Relaxed crystal structures

BaCuFeO3 (I4mm), relaxed in r2SCAN+U:
{"group": "I4mm", "cell": {"a": 3.919, "c": 10.556}, "sites": [["Ba", "2a", 0, 0, 0], ["Cu", "2a", 0, 0, 0.3081], ["Fe", "2a", 0, 0, 0.6726], ["O", "2a", 0, 0, 0.4913], ["O", "4b", 0, 0.5, 0.2056]]}

BaCuFeO3 (I4/mmm), relaxed in r2SCAN+U:
{"group": "I4/mmm", "cell": {"a": 4.044, "c": 20.793}, "sites": [["Cu", "4c", 0, 0.5, 0], ["O", "8g", 0, 0.5, 0.0879], ["Fe", "4e", 0, 0, 0.0994], ["O", "4e", 0, 0, 0.1901], ["Ba", "4e", 0, 0, 0.3214]]}

BaCuFeO3 (P4/nmm), relaxed in r2SCAN+U:
{"group": "P4/nmm", "origin": 1, "cell": {"a": 4.045, "c": 10.393}, "sites": [["Cu", "2a", 0, 0, 0], ["O", "4f", 0, 0, 0.1757], ["Fe", "2c", 0, 0.5, 0.1986], ["O", "2c", 0, 0.5, 0.3802], ["Ba", "2c", 0, 0.5, 0.6427]]}

BaCuFeO3 (P2/c), relaxed in r2SCAN+U:
{"group": "P2/c", "cell": {"a": 8.41, "b": 7.896, "c": 5.606, "beta": 103.79}, "sites": [["Ba", "4g", 0.2298, 0.3282, 0.5622], ["Fe", "4g", 0.1555, 0.1202, 0.0199], ["Cu", "2f", 0.5, 0.3141, 0.25], ["Cu", "2f", 0.5, -0.0197, 0.25], ["O", "4g", 0.2838, 0.3306, 0.1033], ["O", "4g", 0.2847, -0.0323, 0.2716], ["O", "2e", 0, 0.1377, 0.25], ["O", "2e", 0, 0.7681, 0.25]]}

BaCuFeO3 (Pna21), relaxed in r2SCAN+U:
{"group": "Pna2_1", "cell": {"a": 7.574, "b": 9.316, "c": 6.2}, "sites": [["Ba", "4a", 0.9144, 0.3168, 0.375], ["Fe", "4a", 0.0983, 0.0275, 0.1066], ["Cu", "4a", 0.1775, 0.3121, 0.8343], ["O", "4a", 0.302, 0.9087, 0.0836], ["O", "4a", 0.1531, 0.2246, 0.0861], ["O", "4a", 0.0575, 0.0483, 0.4073]]}

BaCuFeO3 (Pc), relaxed in r2SCAN+U:
{"group": "Pc", "cell": {"a": 21.487, "b": 9.6, "c": 5.634, "beta": 89.11}, "sites": [["Fe", "2a", 0.114, 0.0718, 0], ["Fe", "2a", 0.0867, 0.3993, 0.0047], ["O", "2a", 0.0896, 0.0847, 0.6807], ["O", "2a", 0.1086, 0.4418, 0.6881], ["O", "2a", 0.1122, 0.2426, 0.1634], ["O", "2a", 0.1996, 0.05, 0.9502], ["Ba", "2a", 0.1943, 0.24, 0.5152], ["Fe", "2a", 0.2829, 0.0778, -0.0002], ["Fe", "2a", 0.3057, 0.4209, -0.0053], ["O", "2a", 0.3131, 0.0712, 0.6839], ["O", "2a", 0.2786, 0.4259, 0.6784], ["O", "2a", 0.2945, 0.251, 0.1543], ["O", "2a", 0.3907, 0.4464, 0.9401], ["Ba", "2a", 0.3863, 0.2628, 0.5005], ["Fe", "2a", 0.494, 0.0951, -0.0125], ["Fe", "2a", 0.4755, 0.4278, -0.0161], ["O", "2a", 0.474, 0.0671, 0.6655], ["O", "2a", 0.5056, 0.4205, 0.6655], ["O", "2a", 0.4787, 0.2579, 0.1548], ["O", "2a", 0.5817, 0.0979, -0.0282], ["Ba", "2a", 0.5743, 0.1915, 0.481], ["Cu", "2a", 0.6505, 0.2122, -0.0217], ["O", "2a", 0.7069, 0.3557, -0.0182], ["Ba", "2a", 0.7305, 0.3786, 0.4802], ["O", "2a", 0.7042, 0.122, 0.4751], ["Cu", "2a", 0.7039, 0.0001, 0.225], ["Cu", "2a", 0.7817, 0.2607, -0.0265], ["O", "2a", 0.8541, 0.1665, -0.036], ["Ba", "2a", 0.8482, 0.1144, 0.4647], ["O", "2a", 0.8536, 0.381, 0.4802], ["Cu", "2a", 0.8594, 0.5, 0.2298], ["Cu", "2a", 0.9245, 0.281, -0.0137], ["O", "2a", 0.9982, 0.3838, -0.0036], ["Ba", "2a", 1.0041, 0.3302, 0.5018], ["O", "2a", 0.9623, 0.1121, 0.3734], ["Cu", "2a", 0.9755, 0.0046, 0.1198]]}

BaCuFeO3 (Ima2), relaxed in r2SCAN+U:
{"group": "Ima2", "cell": {"a": 16.351, "b": 9.52, "c": 5.418}, "sites": [["Ba", "8c", 0.1227, 0.0241, 0], ["Cu", "4b", 0.25, 0.167, 0.4973], ["Cu", "4b", 0.25, 0.749, 0.7649], ["Fe", "8c", 0.0254, 0.1659, 0.5027], ["O", "4a", 0, 0, 0.669], ["O", "4b", 0.25, 0.6259, 0.5137], ["O", "8c", 0.0104, 0.6734, 0.675], ["O", "8c", 0.1397, 0.1604, 0.4956]]}

BaCuFeO3 (Cmce), relaxed in r2SCAN+U:
{"group": "Cmce", "cell": {"a": 16.714, "b": 13.195, "c": 7.276}, "sites": [["Ba", "16g", 0.1498, 0.1399, 0.1125], ["Cu", "8f", 0, 0.0495, 0.7929], ["Cu", "8f", 0, 0.1731, 0.4774], ["Fe", "16g", 0.1696, 0.1017, 0.6288], ["O", "8d", 0.2744, 0, 0], ["O", "8e", 0.25, 0.3181, 0.25], ["O", "16g", 0.1065, 0.0458, 0.8115], ["O", "16g", 0.1085, 0.1817, 0.4669]]}

SrCuFeO3 (P4/nmm), relaxed in r2SCAN+U:
{"group": "P4/nmm", "origin": 1, "cell": {"a": 3.971, "c": 9.983}, "sites": [["Cu", "2a", 0, 0, 0], ["O", "4f", 0, 0, 0.1837], ["Fe", "2c", 0, 0.5, 0.2079], ["O", "2c", 0, 0.5, 0.3953], ["Sr", "2c", 0, 0.5, 0.6413]]}

SrCuFeO3 (Cmce), relaxed in r2SCAN+U:
{"group": "Cmce", "cell": {"a": 16.648, "b": 12.462, "c": 6.963}, "sites": [["Sr", "16g", 0.1501, 0.137, 0.1097], ["Cu", "8f", 0, 0.0502, 0.7937], ["Cu", "8f", 0, 0.181, 0.4626], ["Fe", "16g", 0.1708, 0.1073, 0.625], ["O", "8d", 0.2685, 0, 0], ["O", "8e", 0.25, 0.304, 0.25], ["O", "16g", 0.1073, 0.0459, 0.8115], ["O", "16g", 0.1092, 0.189, 0.4524]]}
